Relaxed structures from a DFT study of gaseous Rh(iPr-amd)(CO)2; name: dicarbonyl(N,N'-diisopropylacetamidinato)rhodium

They can include metastable forms and fragments. An ion may have rearranged or come apart. Learned potentials proposed many of the starting structures.

The neutral form of Rh(iPr-amd)(CO)2 (10 C, 17 H, 2 N, 2 O and 1 Rh atoms, singlet), relaxed in ωB97X-D3(BJ):
32
pbc="F F F"
Rh -0.948 1.04 -0.895
C -2.514 0.583 2.531
C -1.051 0.234 2.273
C -0.112 1.353 2.731
N -0.868 -0.061 0.862
C 0.095 -0.829 0.363
C 1.044 -1.681 1.164
N 0.126 -0.729 -0.964
C 1.207 -1.241 -1.789
C 2.352 -0.229 -1.898
C 0.658 -1.616 -3.164
H -2.797 1.5 1.991
H -2.693 0.754 3.605
H -3.172 -0.229 2.188
H -0.822 -0.676 2.857
H -0.259 1.588 3.797
H 0.942 1.072 2.58
H -0.302 2.268 2.146
H 2.057 -1.252 1.127
H 0.738 -1.756 2.214
H 1.094 -2.694 0.739
H 1.602 -2.162 -1.322
H 3.177 -0.626 -2.511
H 1.992 0.701 -2.366
H 2.752 0.03 -0.905
H 0.249 -0.727 -3.67
H 1.449 -2.038 -3.804
H -0.153 -2.353 -3.07
C -0.742 1.699 -2.628
O -0.592 2.091 -3.691
C -1.953 2.535 -0.405
O -2.555 3.452 -0.087

The cation of Rh(iPr-amd)(CO)2 (10 C, 17 H, 2 N, 2 O and 1 Rh atoms, charge +1, doublet), relaxed in ωB97X-D3(BJ):
32
pbc="F F F"
Rh -0.942 1.001 -0.86
C -2.309 0.041 2.493
C -0.827 0.398 2.362
C -0.531 1.841 2.776
N -0.433 0.229 0.97
C 0.509 -0.591 0.497
C 1.396 -1.526 1.258
N 0.52 -0.419 -0.836
C 1.403 -1.106 -1.767
C 2.35 -0.072 -2.383
C 0.552 -1.821 -2.817
H -2.931 0.717 1.886
H -2.619 0.144 3.543
H -2.503 -0.993 2.174
H -0.236 -0.286 2.989
H -0.809 1.984 3.831
H 0.537 2.081 2.664
H -1.115 2.551 2.169
H 2.451 -1.296 1.048
H 1.233 -1.453 2.338
H 1.205 -2.564 0.945
H 1.993 -1.852 -1.212
H 3.034 -0.573 -3.083
H 1.783 0.69 -2.941
H 2.95 0.434 -1.612
H -0.035 -1.099 -3.404
H 1.208 -2.369 -3.509
H -0.14 -2.539 -2.352
C -1.093 1.456 -2.702
O -1.162 1.713 -3.802
C -2.312 2.267 -0.46
O -3.125 3.012 -0.204

The anion of Rh(iPr-amd)(CO)2 (10 C, 17 H, 2 N, 2 O and 1 Rh atoms, charge -1, doublet), relaxed in ωB97X-D3(BJ):
32
pbc="F F F"
Rh -1.114 1.171 -1.036
C -2.503 0.442 2.42
C -1 0.184 2.304
C -0.201 1.283 3.021
N -0.652 0.118 0.907
C 0.41 -0.498 0.417
C 1.305 -1.432 1.213
N 0.631 -0.217 -0.857
C 1.589 -0.904 -1.685
C 2.146 0.082 -2.715
C 0.941 -2.109 -2.385
H -2.757 1.393 1.925
H -2.825 0.491 3.475
H -3.066 -0.355 1.91
H -0.792 -0.779 2.816
H -0.493 1.378 4.083
H 0.88 1.072 2.976
H -0.376 2.246 2.515
H 2.335 -1.041 1.244
H 0.955 -1.556 2.246
H 1.344 -2.426 0.74
H 2.444 -1.277 -1.083
H 2.874 -0.401 -3.39
H 1.32 0.493 -3.316
H 2.636 0.927 -2.206
H 0.08 -1.762 -2.978
H 1.652 -2.629 -3.053
H 0.564 -2.834 -1.645
C -1.582 1.208 -2.819
O -1.844 1.47 -3.927
C -2.068 2.692 -0.616
O -2.833 3.568 -0.5
